Relaxed surfaces of Pd6AuTc (C2/m)

Miller indices refer to the conventional cell with roughly a = 8.8 Å, b = 3.9 Å, c = 7.7 Å, beta = 116.1°. A slab's termination, or an adsorbate's site, needn't be the most stable one. Unless it was free, the lattice is the bulk crystal's, which may come from another functional.

A (001) slab (2 Au, 12 Pd and 2 Tc atoms), relaxed in RPBE with the first 8 atoms held:
16
Lattice="3.9532 0 0 -1.9766 4.466 0 0 0 27.815" pbc="T T F"
Pd 0 0.877 10.702
Pd 0 3.5 11.547
Pd 1.977 1.786 12.48
Au 0 0 13.432
Pd 0 2.679 14.383
Pd 1.977 0.966 15.317
Pd 1.977 3.589 16.162
Tc 0 1.79 17.013
Pd 1.977 3.599 7.356
Pd 0 1.87 8.142
Pd 1.977 0.065 8.984
Tc 1.977 2.687 9.826
Pd 0 4.465 17.848
Pd 1.977 2.619 18.711
Pd 0 0.891 19.638
Au 0 3.552 20.529

A (001) slab with H added as an adsorbate (6 Au, 1 H, 36 Pd and 6 Tc atoms), relaxed in RPBE with the first 36 atoms held:
49
Lattice="-5.9298 4.466 0 -5.9298 -4.466 0 0 0 27.815" pbc="T T F"
Au -9.883 -0.914 6.036
Au -5.93 -0.914 6.036
Au -1.977 -0.914 6.036
Pd -5.93 -3.575 6.927
Pd -7.906 0.891 6.927
Pd -3.953 0.891 6.927
Pd -7.906 -1.847 7.853
Pd -3.953 -1.847 7.853
Pd -5.93 2.619 7.853
Pd -9.883 -0.001 8.717
Pd -5.93 -0.001 8.717
Pd -1.977 -0.001 8.717
Tc -5.93 -2.676 9.552
Tc -7.906 1.79 9.552
Tc -3.953 1.79 9.552
Pd -7.906 -0.877 10.403
Pd -3.953 -0.877 10.403
Pd -5.93 3.589 10.403
Pd -9.883 0.966 11.248
Pd -5.93 0.966 11.248
Pd -1.977 0.966 11.248
Pd -5.93 -1.786 12.182
Pd -7.906 2.679 12.182
Pd -3.953 2.679 12.182
Au -7.906 0 13.133
Au -3.953 0 13.133
Au 0 0 13.133
Pd -7.906 -2.679 14.085
Pd -3.953 -2.679 14.085
Pd -5.93 1.786 14.085
Pd -9.883 -0.966 15.018
Pd -5.93 -0.966 15.018
Pd -1.977 -0.966 15.018
Pd -5.93 -3.589 15.863
Pd -7.906 0.877 15.863
Pd -3.953 0.877 15.863
Tc -7.922 -1.787 16.726
Tc -3.937 -1.787 16.726
Tc -5.93 2.689 16.741
Pd -9.863 0.048 17.591
Pd -1.997 0.048 17.591
Pd -5.93 0.077 17.557
Pd -5.93 -2.639 18.411
Pd -7.928 1.88 18.421
Pd -3.932 1.88 18.421
Pd -7.839 -0.863 19.229
Pd -4.02 -0.863 19.229
Pd -5.93 3.576 19.209
H -5.923 -1.183 19.504

A (001) slab with H added as an adsorbate (6 Au, 1 H, 36 Pd and 6 Tc atoms), relaxed in RPBE with the first 36 atoms held:
49
Lattice="-5.9298 4.466 0 -5.9298 -4.466 0 0 0 27.815" pbc="T T F"
Pd -7.906 -0.867 6.106
Pd -3.953 -0.867 6.106
Pd -5.93 3.599 6.106
Pd -5.93 -2.596 6.892
Pd -7.906 1.87 6.892
Pd -3.953 1.87 6.892
Pd -9.883 0.065 7.734
Pd -5.93 0.065 7.734
Pd -1.977 0.065 7.734
Tc -7.906 -1.779 8.576
Tc -3.953 -1.779 8.576
Tc -5.93 2.687 8.576
Pd -5.93 -3.589 9.452
Pd -7.906 0.877 9.452
Pd -3.953 0.877 9.452
Pd -9.883 -0.966 10.297
Pd -5.93 -0.966 10.297
Pd -1.977 -0.966 10.297
Pd -7.906 -2.679 11.23
Pd -3.953 -2.679 11.23
Pd -5.93 1.786 11.23
Au -7.906 0 12.182
Au -3.953 0 12.182
Au 0 0 12.182
Pd -5.93 -1.786 13.133
Pd -7.906 2.679 13.133
Pd -3.953 2.679 13.133
Pd -9.883 0.966 14.067
Pd -5.93 0.966 14.067
Pd -1.977 0.966 14.067
Pd -7.906 -0.877 14.912
Pd -3.953 -0.877 14.912
Pd -5.93 3.589 14.912
Tc -5.93 -2.676 15.763
Tc -7.906 1.79 15.763
Tc -3.953 1.79 15.763
Pd -9.89 -0.003 16.598
Pd -5.93 -0.03 16.629
Pd -1.97 -0.003 16.598
Pd -7.911 -1.857 17.463
Pd -3.948 -1.857 17.463
Pd -5.93 2.612 17.462
Pd -5.93 -3.583 18.407
Pd -7.902 0.877 18.364
Pd -3.958 0.877 18.364
Au -9.881 -0.924 19.282
Au -5.93 -0.908 19.313
Au -1.978 -0.924 19.282
H -5.93 -1.497 20.791

A (001) slab with OH added as an adsorbate (6 Au, 1 H, 1 O, 36 Pd and 6 Tc atoms), relaxed in RPBE with the first 36 atoms held:
50
Lattice="-5.9298 4.466 0 -5.9298 -4.466 0 0 0 27.815" pbc="T T F"
Au -9.883 -0.914 6.036
Au -5.93 -0.914 6.036
Au -1.977 -0.914 6.036
Pd -5.93 -3.575 6.927
Pd -7.906 0.891 6.927
Pd -3.953 0.891 6.927
Pd -7.906 -1.847 7.853
Pd -3.953 -1.847 7.853
Pd -5.93 2.619 7.853
Pd -9.883 -0.001 8.717
Pd -5.93 -0.001 8.717
Pd -1.977 -0.001 8.717
Tc -5.93 -2.676 9.552
Tc -7.906 1.79 9.552
Tc -3.953 1.79 9.552
Pd -7.906 -0.877 10.403
Pd -3.953 -0.877 10.403
Pd -5.93 3.589 10.403
Pd -9.883 0.966 11.248
Pd -5.93 0.966 11.248
Pd -1.977 0.966 11.248
Pd -5.93 -1.786 12.182
Pd -7.906 2.679 12.182
Pd -3.953 2.679 12.182
Au -7.906 0 13.133
Au -3.953 0 13.133
Au 0 0 13.133
Pd -7.906 -2.679 14.085
Pd -3.953 -2.679 14.085
Pd -5.93 1.786 14.085
Pd -9.883 -0.966 15.018
Pd -5.93 -0.966 15.018
Pd -1.977 -0.966 15.018
Pd -5.93 -3.589 15.863
Pd -7.906 0.877 15.863
Pd -3.953 0.877 15.863
Tc -7.938 -1.789 16.705
Tc -3.921 -1.789 16.705
Tc -5.93 2.68 16.732
Pd -5.93 0.092 17.533
Pd -9.827 0.037 17.611
Pd -2.032 0.037 17.611
Pd -5.93 -2.62 18.36
Pd -7.915 1.874 18.428
Pd -3.945 1.874 18.428
Pd -7.873 -0.868 19.232
Pd -3.986 -0.868 19.232
Pd -5.93 3.58 19.187
O -5.929 -1.39 20.327
H -5.929 -2.108 20.982

A (001) slab with OH added as an adsorbate (6 Au, 1 H, 1 O, 36 Pd and 6 Tc atoms), relaxed in RPBE with the first 36 atoms held:
50
Lattice="-5.9298 4.466 0 -5.9298 -4.466 0 0 0 27.815" pbc="T T F"
Au -9.883 -0.914 6.036
Au -5.93 -0.914 6.036
Au -1.977 -0.914 6.036
Pd -5.93 -3.575 6.927
Pd -7.906 0.891 6.927
Pd -3.953 0.891 6.927
Pd -7.906 -1.847 7.853
Pd -3.953 -1.847 7.853
Pd -5.93 2.619 7.853
Pd -9.883 -0.001 8.717
Pd -5.93 -0.001 8.717
Pd -1.977 -0.001 8.717
Tc -5.93 -2.676 9.552
Tc -7.906 1.79 9.552
Tc -3.953 1.79 9.552
Pd -7.906 -0.877 10.403
Pd -3.953 -0.877 10.403
Pd -5.93 3.589 10.403
Pd -9.883 0.966 11.248
Pd -5.93 0.966 11.248
Pd -1.977 0.966 11.248
Pd -5.93 -1.786 12.182
Pd -7.906 2.679 12.182
Pd -3.953 2.679 12.182
Au -7.906 0 13.133
Au -3.953 0 13.133
Au 0 0 13.133
Pd -7.906 -2.679 14.085
Pd -3.953 -2.679 14.085
Pd -5.93 1.786 14.085
Pd -9.883 -0.966 15.018
Pd -5.93 -0.966 15.018
Pd -1.977 -0.966 15.018
Pd -5.93 -3.589 15.863
Pd -7.906 0.877 15.863
Pd -3.953 0.877 15.863
Tc -7.891 -1.79 16.736
Tc -3.953 -1.787 16.713
Tc -5.945 2.676 16.736
Pd -9.883 0.052 17.547
Pd -5.936 0.077 17.578
Pd -1.971 0.077 17.578
Pd -5.93 -2.575 18.44
Pd -3.953 1.833 18.428
Pd -7.906 1.891 18.44
Pd -7.946 -0.863 19.197
Pd -5.891 3.603 19.197
Pd -3.953 -0.784 19.251
O -3.953 -2.554 20.323
H -3.953 -2.28 21.261
